Relaxed point defects in CdInTeSb (Pmn21)

Each is one defect in a periodic cell, named by the atoms that it adds and removes. Nearby atoms may have rearranged, and its site needn't be the most stable one. Unless it was free, the lattice is the bulk crystal's, which may come from another functional.

Cd in place of one Te atom (Cd13In12Sb12Te11, charge -3, atomic moments summing to 0.5 μB), relaxed in r2SCAN+rVV10:
48
Lattice="0 9.233 -6.5294 0 9.233 6.5294 13.7948 0 0" pbc="T T T"
Te 2.335 10.291 -4.755
Te 11.461 10.292 -4.754
Te 6.899 10.38 -4.783
Cd 2.277 7.774 -3.285
Cd 11.52 7.774 -3.286
In 2.17 12.752 -3.27
In 11.628 12.753 -3.269
Cd 6.899 7.939 -3.241
In 6.899 12.792 -3.181
Sb 4.529 3.369 -1.724
Sb 9.268 3.37 -1.725
Sb 4.53 12.705 -1.671
Sb 9.267 12.705 -1.67
Te 4.579 8.027 -1.577
Te 9.219 8.026 -1.577
Te 0.001 8.187 -1.563
Sb 0.001 3.284 -1.542
Sb 0.001 12.936 -1.505
In 0.004 16.059 -1.085
In 0 5.73 -0.079
Cd 4.584 1.196 0.034
Cd 9.213 1.198 0.033
In 4.563 5.602 -0.011
In 9.234 5.602 -0.01
Cd 4.551 10.462 -0.023
Cd 9.248 10.461 -0.022
Cd 0.001 10.583 0.014
Cd 0 0.847 0.155
In 4.444 14.871 0.178
In 9.351 14.87 0.18
Sb 1.877 14.975 1.391
Sb 11.919 14.975 1.391
Sb 6.898 5.745 1.563
Sb 2.287 5.818 1.607
Sb 11.509 5.82 1.609
Sb 6.897 14.955 1.604
Te 2.324 10.25 1.732
Te 11.475 10.248 1.735
Te 6.899 10.321 1.656
In 2.193 12.781 3.17
In 11.604 12.782 3.169
Cd 6.898 7.946 3.271
In 6.898 12.711 3.289
Cd 2.202 7.728 3.721
Cd 11.595 7.726 3.729
Cd 0.001 9.477 3.98
Te 4.693 8.013 5.045
Te 9.101 8.013 5.046

Cd in place of one Te atom (Cd13In12Sb12Te11, charge -5, atomic moments summing to 0.4 μB), relaxed in r2SCAN+rVV10:
48
Lattice="0 9.233 -6.5294 0 9.233 6.5294 13.7948 0 0" pbc="T T T"
Cd -0.001 9.487 -6.19
Te 2.354 10.317 -4.71
Te 11.44 10.319 -4.709
Te 6.896 10.388 -4.75
Cd 2.282 7.804 -3.265
Cd 11.515 7.804 -3.267
In 2.155 12.799 -3.26
In 11.646 12.797 -3.255
Cd 6.898 7.94 -3.23
In 6.899 12.858 -3.202
Sb 4.541 3.332 -1.727
Sb 9.249 3.33 -1.722
Sb 4.536 12.769 -1.682
Sb 9.264 12.769 -1.682
Te 4.591 8.028 -1.556
Te 9.206 8.028 -1.558
Te 0 8.244 -1.55
Sb 0.006 13.102 -1.472
Sb 0 3.003 -1.435
In 13.783 16.189 -1.062
In 0.001 5.64 -0.254
Cd 4.561 10.517 -0.061
Cd 9.233 10.516 -0.063
Cd 4.577 1.174 0.048
In 4.553 5.57 -0.02
In 9.243 5.569 -0.02
Cd 0.004 10.684 -0.033
Cd 9.216 1.173 0.051
In 4.394 14.897 0.208
In 9.407 14.897 0.209
Sb 2.247 5.813 1.533
Sb 6.898 5.794 1.525
Sb 11.549 5.807 1.533
Sb 1.831 14.971 1.454
Sb 11.972 14.97 1.454
Te 6.899 10.322 1.642
Te 11.455 10.289 1.647
Sb 6.9 14.975 1.59
Te 2.343 10.28 1.652
In 2.133 12.75 3.234
In 11.656 12.755 3.239
Cd 6.903 7.952 3.332
In 6.897 12.715 3.277
Cd 2.128 7.74 3.601
Cd 11.668 7.754 3.582
Cd 0.005 9.497 4.028
Te 4.632 8.012 5.03
Te 9.174 8.011 5.031

In in place of one Te atom (Cd12In13Sb12Te11, charge +3), relaxed in r2SCAN+rVV10:
48
Lattice="0 9.233 -6.5294 0 9.233 6.5294 13.7948 0 0" pbc="T T T"
Te 2.321 10.357 -4.831
Te 6.87 10.357 -4.835
Te 11.431 10.378 -4.802
In 6.891 12.794 -3.377
In 2.388 12.777 -3.276
Cd 2.314 8.023 -3.202
Cd 6.898 8.032 -3.206
Cd 11.498 7.973 -3.201
In 11.454 12.854 -3.19
Sb 0.041 3.482 -1.772
Sb 0.036 12.545 -1.759
Sb 4.662 3.416 -1.694
Sb 9.104 3.455 -1.692
Sb 4.664 12.592 -1.7
Sb 9.129 12.572 -1.706
Te 0.005 8.076 -1.601
Te 4.601 8.089 -1.571
Te 9.21 8.081 -1.581
In 12.25 17.371 -0.502
In 0.045 5.711 -0.062
In 4.642 5.681 -0.062
In 9.1 14.808 -0.056
In 4.636 14.855 -0.098
Cd 4.596 1.268 0.031
Cd 9.12 1.312 0.036
In 9.188 5.701 -0.032
Cd 0.023 10.381 0.009
Cd 4.622 10.425 0.031
Cd 9.209 10.409 0.03
Cd 0.009 1.697 0.292
In 0.049 14.408 0.265
Sb 11.533 5.74 1.527
Sb 2.327 5.75 1.543
Sb 6.913 5.852 1.574
Sb 11.426 15.026 1.557
Sb 2.381 15.111 1.56
Sb 6.864 15.103 1.58
Te 2.302 10.441 1.674
Te 6.922 10.367 1.684
Te 11.526 10.46 1.679
Cd 11.06 8.029 2.927
Cd 2.82 8.032 2.951
In 6.878 12.798 3.143
In 2.402 12.835 3.235
Cd 6.851 8.035 3.273
In 11.434 12.779 3.346
Te 4.636 8.107 5.029
Te 9.183 8.093 5.028

In in place of one Te atom (Cd12In13Sb12Te11, charge +5), relaxed in r2SCAN+rVV10:
48
Lattice="0 9.233 -6.5294 0 9.233 6.5294 13.7948 0 0" pbc="T T T"
Te 2.318 10.333 -4.815
Te 11.479 10.332 -4.816
Te 6.904 10.375 -4.835
In 6.893 12.798 -3.427
Cd 2.317 8.011 -3.177
Cd 11.478 8.013 -3.169
Cd 6.897 8.107 -3.15
In 2.476 12.634 -3.196
In 11.307 12.639 -3.208
Sb 0.004 3.42 -1.802
Sb 13.789 12.621 -1.67
Sb 4.673 3.467 -1.593
Sb 9.137 3.476 -1.593
Te 0.003 8.194 -1.585
Sb 4.752 12.669 -1.642
Sb 9.039 12.676 -1.646
Te 4.585 8.189 -1.527
Te 9.208 8.189 -1.525
In 0.003 5.723 -0.24
In 4.849 5.802 -0.095
In 8.931 5.806 -0.089
In 4.697 14.941 -0.06
In 9.12 14.943 -0.058
Cd 4.611 1.287 0.093
Cd 9.191 1.287 0.081
Cd 4.684 10.508 0.075
Cd 9.107 10.514 0.068
Cd 13.792 10.294 0.247
Cd 0.001 1.732 0.338
In 0.014 14.539 0.457
Sb 2.299 5.7 1.526
Sb 11.491 5.707 1.516
Sb 2.445 15.109 1.6
Sb 11.376 15.121 1.592
Sb 6.907 15.2 1.622
Te 2.353 10.531 1.691
Te 11.436 10.541 1.688
Sb 6.888 6.013 1.78
Te 6.898 10.47 1.798
Cd 2.831 8.089 2.901
Cd 10.959 8.098 2.892
In 13.786 5.747 3.234
In 6.905 12.922 3.215
In 2.418 12.895 3.325
In 11.389 12.91 3.32
Cd 6.895 8.228 3.484
Te 4.554 8.159 5.039
Te 9.239 8.158 5.032

In in place of one Te atom (Cd12In13Sb12Te11, charge +4, atomic moments summing to 0.5 μB), relaxed in r2SCAN+rVV10:
48
Lattice="0 9.233 -6.5294 0 9.233 6.5294 13.7948 0 0" pbc="T T T"
Te 2.33 10.345 -4.81
Te 11.467 10.346 -4.809
Te 6.9 10.385 -4.836
In 6.896 12.808 -3.395
Cd 2.307 8.008 -3.186
Cd 11.488 8.007 -3.184
Cd 6.899 8.099 -3.161
In 2.435 12.683 -3.209
In 11.36 12.684 -3.208
Sb 0 3.448 -1.774
Sb 0 12.599 -1.71
Sb 4.718 12.655 -1.652
Sb 9.075 12.656 -1.654
Sb 4.657 3.466 -1.63
Sb 9.143 3.47 -1.629
Te 0.001 8.147 -1.579
Te 4.585 8.161 -1.538
Te 9.212 8.16 -1.536
In 0.001 5.72 -0.147
In 4.759 5.773 -0.056
In 9.036 5.775 -0.052
In 4.681 14.918 -0.052
In 9.12 14.92 -0.056
Cd 4.611 1.295 0.068
Cd 9.188 1.296 0.067
Cd 0 10.366 0.135
Cd 4.648 10.49 0.067
Cd 9.148 10.492 0.065
Cd 0.001 1.725 0.345
In 0.005 14.541 0.353
Sb 2.293 5.69 1.54
Sb 11.505 5.693 1.542
Sb 2.407 15.107 1.575
Sb 11.395 15.113 1.569
Sb 6.901 15.181 1.616
Sb 6.895 5.975 1.719
Te 2.319 10.495 1.698
Te 11.476 10.501 1.696
Te 6.899 10.45 1.764
Cd 2.81 8.063 2.931
Cd 10.983 8.068 2.927
In 6.901 12.896 3.202
In 2.389 12.882 3.301
In 11.408 12.891 3.297
Cd 6.896 8.179 3.432
In 0.001 6.207 3.574
Te 4.577 8.142 5.039
Te 9.217 8.144 5.035

In in place of one Cd atom (Cd23In25Sb24Te24, charge +1), relaxed in r2SCAN+rVV10:
96
Lattice="0 9.233 -13.0589 0 -9.233 -13.0589 -13.7948 9.233 0" pbc="T T T"
Te -2.28 1.152 -24.436
In -6.901 3.566 -22.885
In -2.296 3.595 -22.859
Cd -11.506 7.981 -22.818
Sb -9.197 3.418 -21.279
Sb -4.604 3.407 -21.275
Sb -0.002 3.411 -21.262
Te -9.205 8.1 -21.16
Te -0.001 -1.132 -21.147
In -0.001 -3.559 -19.628
Cd -4.6 1.224 -19.553
In -9.194 5.676 -19.623
In -4.597 5.681 -19.622
Cd -9.196 10.459 -19.554
Cd -0.001 1.225 -19.545
Sb -2.293 -3.399 -18.014
Sb -11.502 5.836 -18.015
Sb -6.897 5.823 -18.015
Sb -2.295 5.815 -18.012
Te -6.899 1.146 -17.888
Te -2.302 1.145 -17.885
Te -11.495 10.377 -17.886
Te -6.898 10.38 -17.887
In -11.442 3.556 -16.387
In -6.888 3.561 -16.362
In -2.307 3.558 -16.354
In -11.49 12.789 -16.353
Cd -6.894 -1.219 -16.299
Cd -2.303 -1.215 -16.29
Cd -11.493 8.018 -16.289
Cd -6.901 8.013 -16.299
Cd -2.327 8.015 -16.314
Sb 0.001 -5.735 -14.788
Sb -0.002 3.418 -14.755
Sb -9.193 12.647 -14.75
Sb -9.183 3.429 -14.745
Sb -4.601 3.411 -14.747
Te -9.195 -1.146 -14.624
Te -4.601 -1.134 -14.624
Te -0.001 -1.143 -14.623
Te -9.194 8.098 -14.625
Te -4.602 8.087 -14.624
Te 0.001 8.093 -14.627
In -4.613 -3.544 -13.095
Cd -9.182 1.227 -13.055
In -13.793 1.261 -13.085
In -0.002 5.644 -13.052
In -9.183 5.689 -13.094
In -4.609 5.668 -13.095
Cd -4.617 10.46 -13.057
In -9.186 14.902 -13.094
In -0.002 -3.511 -13.027
Cd -4.606 1.227 -13.029
Cd -0.002 1.229 -13.024
Cd -9.191 10.462 -13.031
Sb -6.899 -3.408 -11.48
Sb -2.324 -3.4 -11.477
Sb -11.474 5.831 -11.478
Sb -6.896 5.825 -11.479
Sb -2.317 5.812 -11.485
Sb -11.482 15.04 -11.486
Te -11.516 1.149 -11.372
Te -6.912 1.148 -11.355
Te -2.306 1.146 -11.361
Te -11.492 10.377 -11.363
Te -6.886 10.381 -11.356
Cd -6.897 -1.221 -9.765
Cd -2.302 -1.209 -9.757
In -11.502 3.595 -9.799
In -6.892 3.567 -9.826
In -2.3 3.556 -9.82
Cd -11.495 8.022 -9.757
Cd -6.9 8.013 -9.765
Cd -2.29 7.988 -9.762
In -11.497 12.785 -9.819
Sb -9.191 3.409 -8.218
Sb -4.597 3.417 -8.218
Sb -0.002 3.417 -8.22
Te -4.601 -1.136 -8.092
Te -0.001 -1.137 -8.096
Te -9.197 8.096 -8.093
Te -4.591 8.101 -8.102
In -0.003 -3.547 -6.564
In -9.198 5.681 -6.563
In -4.599 5.677 -6.565
Cd -4.606 1.229 -6.503
Cd -0.001 1.229 -6.512
Cd -9.19 10.463 -6.505
Sb -11.503 5.812 -4.956
Sb -6.898 5.826 -4.958
Te -2.296 1.143 -4.84
Te -11.499 10.376 -4.841
In -6.905 3.564 -3.306
In -2.352 3.556 -3.326
Cd -11.468 8.013 -3.258
Sb -4.612 3.428 -1.686

Te in place of one Sb atom (Cd24In24Sb23Te25, charge +1), relaxed in r2SCAN+rVV10:
96
Lattice="0 9.233 -13.0589 0 -9.233 -13.0589 -13.7948 9.233 0" pbc="T T T"
Te -2.283 1.132 -24.402
In -6.907 3.565 -22.893
In -2.408 3.567 -22.948
Cd -11.481 7.986 -22.823
Sb -9.195 3.417 -21.276
Te 0.001 -1.141 -21.172
Sb -4.614 3.41 -21.245
Te -9.192 8.087 -21.152
In -0.001 -3.561 -19.605
Cd -4.613 1.205 -19.553
In -9.197 5.675 -19.618
In -4.623 5.695 -19.625
Cd -9.184 10.438 -19.551
Cd -0.001 1.159 -19.531
Sb -2.302 -3.411 -18.009
Sb -11.493 5.819 -18.012
Sb -6.905 5.823 -18.003
Sb -2.337 5.805 -18.004
Te -6.904 1.145 -17.883
Te -2.302 1.161 -17.903
Te -11.494 10.393 -17.9
Te -6.891 10.377 -17.882
In -6.899 3.56 -16.352
Cd -6.899 -1.219 -16.289
Cd -2.296 -1.218 -16.3
In -11.493 3.563 -16.35
In -2.299 3.554 -16.335
Cd -11.499 8.011 -16.302
Cd -6.897 8.013 -16.289
Cd -2.298 8.019 -16.293
In -11.498 12.788 -16.336
Sb -0.001 -5.817 -14.754
Sb -9.192 12.649 -14.75
Sb -9.197 3.416 -14.744
Sb -4.603 3.414 -14.748
Sb -0.001 3.414 -14.743
Te -9.202 -1.135 -14.618
Te -4.591 -1.139 -14.624
Te 0.001 -1.134 -14.626
Te -9.206 8.093 -14.624
Te -4.592 8.097 -14.62
Te 0 8.092 -14.623
In -4.608 -3.558 -13.095
In -0.002 -3.558 -13.111
In -9.187 5.675 -13.091
In -4.597 5.675 -13.094
In -0.002 5.674 -13.091
In -9.197 14.908 -13.093
Cd 0 -8.002 -13.044
Cd -9.2 1.232 -13.021
Cd -4.601 1.227 -13.03
Cd 0 1.227 -13.03
Cd -9.194 10.461 -13.032
Cd -4.596 10.461 -13.022
Sb -6.899 -3.405 -11.483
Sb -2.286 -3.384 -11.488
Sb -6.893 5.826 -11.481
Sb -2.3 5.814 -11.489
Sb -11.512 5.851 -11.488
Sb -11.496 15.044 -11.491
Te -6.899 1.146 -11.355
Te -2.3 1.15 -11.363
Te -11.495 10.382 -11.364
Te -6.897 10.379 -11.356
Te -11.514 1.132 -11.341
In -11.388 3.568 -9.888
Cd -6.897 -1.219 -9.765
Cd -2.314 -1.204 -9.763
In -6.887 3.563 -9.831
In -2.3 3.561 -9.824
Cd -11.48 8.03 -9.763
Cd -6.896 8.013 -9.765
Cd -2.313 7.989 -9.762
In -11.495 12.793 -9.823
Te 0 -5.766 -8.22
Sb -9.181 3.411 -8.184
Sb -4.598 3.415 -8.215
Sb -0.001 3.419 -8.217
Te -4.603 -1.131 -8.093
Te 0.001 -1.135 -8.113
Te -9.191 8.102 -8.093
Te -4.602 8.087 -8.094
In -9.168 5.696 -6.563
In -4.596 5.674 -6.559
In -0.001 -3.447 -6.468
Cd -4.597 1.229 -6.497
Cd 0 1.233 -6.493
Cd -9.198 10.464 -6.499
Sb -11.459 5.807 -4.947
Sb -6.886 5.822 -4.943
Te -2.299 1.147 -4.827
Te -11.496 10.381 -4.827
In -6.893 3.559 -3.293
In -2.303 3.564 -3.292
Cd -11.496 8.02 -3.233
Sb -4.597 3.413 -1.684

Sb in place of one Te atom (Cd24In24Sb25Te23, charge -1), relaxed in r2SCAN+rVV10:
96
Lattice="0 9.233 -13.0589 0 -9.233 -13.0589 -13.7948 9.233 0" pbc="T T T"
Te -2.303 1.144 -24.412
In -6.893 3.556 -22.87
In -2.276 3.573 -22.879
Cd -11.498 8.006 -22.821
Sb -9.203 3.404 -21.273
Sb -4.585 3.422 -21.271
Sb 0 3.426 -21.239
Te -0.001 -1.141 -21.148
Te -9.201 8.085 -21.147
In 0 -3.566 -19.628
Cd -4.598 1.224 -19.56
Cd 0 1.229 -19.564
In -9.192 5.666 -19.611
In -4.573 5.683 -19.599
Cd -9.195 10.459 -19.561
Sb -2.297 -3.426 -18.008
Sb -11.498 5.806 -18.01
Sb -6.89 5.813 -18.009
Sb -2.266 5.788 -18.011
Te -6.899 1.138 -17.887
Te -2.3 1.134 -17.884
Te -11.494 10.369 -17.885
Te -6.896 10.371 -17.886
Cd -6.9 -1.23 -16.293
Cd -2.299 -1.234 -16.296
In -11.491 3.549 -16.343
In -6.895 3.555 -16.349
In -2.303 3.553 -16.346
Cd -11.496 8 -16.298
Cd -6.894 8.003 -16.292
Cd -2.301 7.988 -16.307
In -11.495 12.789 -16.347
Sb -0.002 -5.819 -14.742
Sb -9.188 3.408 -14.744
Sb -4.603 3.408 -14.741
Sb -0.002 3.399 -14.736
Sb -9.193 12.643 -14.743
Te 0 -1.15 -14.617
Te -9.198 -1.148 -14.617
Te -4.6 -1.147 -14.623
Te -9.196 8.087 -14.624
Te -4.596 8.085 -14.616
Te 0 8.085 -14.62
In -4.593 -3.569 -13.086
In -0.002 -3.569 -13.065
In -9.201 5.665 -13.087
In -4.599 5.666 -13.08
In -0.002 5.666 -13.08
In -9.194 14.9 -13.081
Cd 0 -8.012 -13.025
Cd -9.194 1.22 -13.027
Cd -4.604 1.221 -13.029
Cd -0.001 1.216 -13.01
Cd -9.193 10.456 -13.03
Cd -4.601 10.452 -13.027
Sb -6.895 -3.42 -11.477
Sb -2.317 -3.393 -11.478
Sb -11.478 5.841 -11.48
Sb -6.9 5.813 -11.477
Sb -2.301 5.809 -11.468
Sb -11.495 15.041 -11.47
Te -11.492 1.143 -11.351
Te -2.323 1.132 -11.366
Te -11.474 10.366 -11.365
Te -6.897 10.372 -11.35
Te -6.899 1.138 -11.349
Cd -6.896 -1.231 -9.756
In -2.281 3.539 -9.813
In -11.519 3.574 -9.821
In -6.899 3.556 -9.811
Cd -6.9 8.002 -9.757
Cd -2.298 8.008 -9.762
In -11.518 12.773 -9.813
Cd -2.23 -1.22 -9.709
Cd -11.571 8.013 -9.711
Sb -9.209 3.423 -8.215
Sb -4.593 3.402 -8.211
Sb -0.002 3.388 -8.175
Te -4.612 -1.152 -8.1
Sb -0.002 -1.101 -8.114
Te -9.186 8.081 -8.104
Te -4.595 8.085 -8.086
In 0 -3.441 -6.644
In -4.602 5.664 -6.551
Cd -4.588 1.204 -6.496
In -9.222 5.684 -6.543
Cd -13.793 10.361 -6.51
Cd -9.207 10.438 -6.499
Sb -11.529 5.789 -4.954
Sb -6.905 5.813 -4.952
Te -2.301 1.148 -4.806
Te -11.492 10.381 -4.804
In -2.307 3.548 -3.285
In -6.898 3.555 -3.29
Cd -11.493 7.987 -3.247
Sb -4.607 3.407 -1.684

One Cd vacancy (Cd23In24Sb24Te24, charge -2), relaxed in r2SCAN+rVV10:
95
Lattice="0 9.233 -13.0589 0 -9.233 -13.0589 -13.7948 9.233 0" pbc="T T T"
Te -2.078 1.182 -24.601
In -2.298 3.451 -22.952
In -6.89 3.563 -22.884
Cd -11.478 8.167 -22.942
Sb -9.21 3.424 -21.298
Sb -4.575 3.419 -21.286
Te -0.001 -1.133 -21.212
Te -9.219 8.09 -21.17
In 0.001 -3.519 -19.645
Cd -4.601 1.223 -19.576
Cd 0 1.223 -19.61
In -9.218 5.675 -19.616
In -4.578 5.681 -19.615
Cd -9.193 10.462 -19.58
Sb -2.277 -3.452 -17.992
Sb -11.515 5.778 -17.993
Sb -6.899 5.817 -18.023
Sb -2.279 5.842 -17.994
Te -6.901 1.14 -17.895
Te -2.291 1.136 -17.899
Te -11.502 10.368 -17.902
Te -6.893 10.374 -17.898
In -2.288 3.555 -16.365
In -11.504 12.79 -16.37
Cd -6.918 -1.232 -16.286
Cd -2.277 -1.239 -16.306
In -11.648 3.547 -16.26
In -6.919 3.561 -16.346
Cd -11.513 7.994 -16.311
Cd -6.873 8.002 -16.287
Cd -2.136 8.012 -16.22
Sb -9.236 3.397 -14.767
Sb -4.598 3.431 -14.757
Sb -9.197 12.67 -14.755
Sb -13.792 12.678 -14.736
Te -9.227 -1.116 -14.636
Te -4.594 -1.149 -14.631
Te -13.791 8.037 -14.605
Te -9.198 8.086 -14.635
Te -4.563 8.109 -14.638
Sb -0.001 -6.213 -14.528
In -13.793 5.494 -13.187
In -0.001 5.809 -13.191
In -4.572 -3.586 -13.097
Cd -4.611 1.232 -13.051
Cd -0.002 1.213 -13.061
In -9.219 5.65 -13.099
In -4.573 5.702 -13.094
Cd -9.184 10.467 -13.054
In -9.215 14.942 -13.093
Cd -9.306 1.246 -12.963
Cd -4.484 10.473 -12.965
Sb -2.263 -3.464 -11.503
Sb -6.891 -3.415 -11.502
Te -11.711 1.182 -11.537
Sb -11.529 5.774 -11.504
Sb -6.899 5.818 -11.507
Sb -2.269 5.863 -11.495
Sb -11.524 15.102 -11.501
Te -6.918 1.148 -11.372
Te -2.303 1.139 -11.369
Te -11.493 10.378 -11.372
Te -6.876 10.38 -11.374
In -11.489 3.455 -9.896
In -2.282 3.585 -9.859
Cd -2.316 8.176 -9.889
In -11.514 12.824 -9.861
Cd -2.289 -1.267 -9.805
Cd -6.907 -1.226 -9.78
In -6.901 3.566 -9.829
Cd -11.507 7.972 -9.808
Cd -6.884 8.006 -9.782
Sb -13.79 3.417 -8.254
Sb -9.213 3.425 -8.229
Sb -4.585 3.425 -8.24
Sb 0 3.424 -8.222
Te -4.593 -1.141 -8.112
Te 0.001 -1.138 -8.104
Te -9.202 8.092 -8.116
Te -4.574 8.088 -8.111
In -13.792 5.659 -6.574
In -9.21 5.684 -6.556
In -4.574 5.673 -6.555
Cd -4.574 1.237 -6.511
Cd -0.002 1.231 -6.489
Cd -9.222 10.468 -6.51
Sb -6.891 5.813 -4.959
Sb -11.509 5.848 -4.935
Te -2.3 1.14 -4.819
Te -11.497 10.376 -4.82
In -6.874 3.556 -3.282
In -2.146 3.547 -3.205
Cd -11.655 8.017 -3.16
Sb -4.555 3.393 -1.707
Te 0.001 -0.883 -1.387

Cd in place of one In atom (Cd25In23Sb24Te24, charge -1), relaxed in r2SCAN+rVV10:
96
Lattice="0 9.233 -13.0589 0 -9.233 -13.0589 -13.7948 9.233 0" pbc="T T T"
Te -2.285 1.163 -24.419
In -6.89 3.569 -22.893
In -2.306 3.613 -22.905
Cd -11.492 8.023 -22.839
Sb -9.192 3.422 -21.29
Sb -4.595 3.412 -21.283
Te -13.793 8.097 -21.16
Te -9.189 8.098 -21.165
In 0.001 -3.553 -19.616
Cd -4.602 1.229 -19.567
Cd 0.001 1.239 -19.568
In -9.199 5.68 -19.626
In -4.598 5.675 -19.629
Cd -9.188 10.465 -19.568
Sb -2.299 -3.426 -18.006
Sb -11.489 5.817 -18.011
Sb -6.896 5.824 -18.017
Sb -2.298 5.817 -18.018
Te -6.896 1.148 -17.887
Te -2.306 1.145 -17.901
Te -11.487 10.384 -17.903
Te -6.894 10.379 -17.887
In -2.293 3.556 -16.359
In -11.495 12.795 -16.36
Cd -6.888 -1.222 -16.296
Cd -2.277 -1.222 -16.298
In -11.525 3.547 -16.35
In -6.903 3.566 -16.35
Cd -11.514 8.019 -16.297
Cd -6.901 8.011 -16.293
Cd -2.294 8.007 -16.3
Sb -9.205 3.442 -14.753
Sb -4.594 3.416 -14.753
Sb -9.192 12.653 -14.755
Sb -13.785 3.441 -14.746
Te -13.792 8.115 -14.651
Sb -13.791 12.651 -14.749
Te -4.589 -1.15 -14.629
Te -9.194 -1.133 -14.628
Te -9.201 8.085 -14.628
Te -4.594 8.097 -14.625
Te -13.791 17.323 -14.626
In -4.555 -3.558 -13.057
Cd 0 -3.538 -13.147
Cd -13.787 1.25 -13.066
In -4.595 5.676 -13.091
Cd -13.792 10.442 -13.057
In -13.793 14.91 -13.102
In -9.194 14.912 -13.092
Cd -9.205 1.245 -13.039
Cd -4.59 1.219 -13.039
In -9.231 5.682 -13.05
Cd -9.199 10.457 -13.04
Cd -4.583 10.475 -13.037
Sb -6.895 -3.413 -11.502
Sb -2.253 -3.401 -11.517
Sb -11.539 5.829 -11.519
Sb -6.891 5.822 -11.496
Sb -2.293 5.827 -11.49
Sb -11.498 15.059 -11.491
Te -6.897 1.149 -11.368
Te -2.291 1.142 -11.362
Te -11.498 1.163 -11.357
Te -11.498 10.373 -11.363
Te -6.892 10.38 -11.368
Cd -2.307 -1.251 -9.786
Cd -6.891 -1.227 -9.781
In -11.486 3.613 -9.844
In -6.899 3.57 -9.831
In -2.296 3.561 -9.837
Cd -11.481 7.979 -9.789
Cd -6.896 8.007 -9.776
Cd -2.298 8.026 -9.781
In -11.493 12.794 -9.838
Sb 0.001 -5.815 -8.233
Sb -9.195 3.416 -8.223
Sb -4.597 3.419 -8.23
Sb -13.792 12.655 -8.225
Te -4.605 -1.137 -8.096
Te -13.791 8.098 -8.11
Te -9.185 8.099 -8.096
Te -4.596 8.093 -8.101
In -13.793 5.677 -6.574
In -9.189 5.678 -6.568
In -4.586 5.675 -6.563
Cd -4.603 1.227 -6.515
Cd -13.787 10.458 -6.512
Cd -9.187 10.463 -6.515
Sb -11.492 5.823 -4.962
Sb -6.89 5.822 -4.957
Te -2.305 1.127 -4.856
Te -11.48 10.372 -4.852
In -2.252 3.53 -3.294
In -6.879 3.563 -3.29
Cd -11.494 8.014 -3.245
Sb -4.576 3.432 -1.698
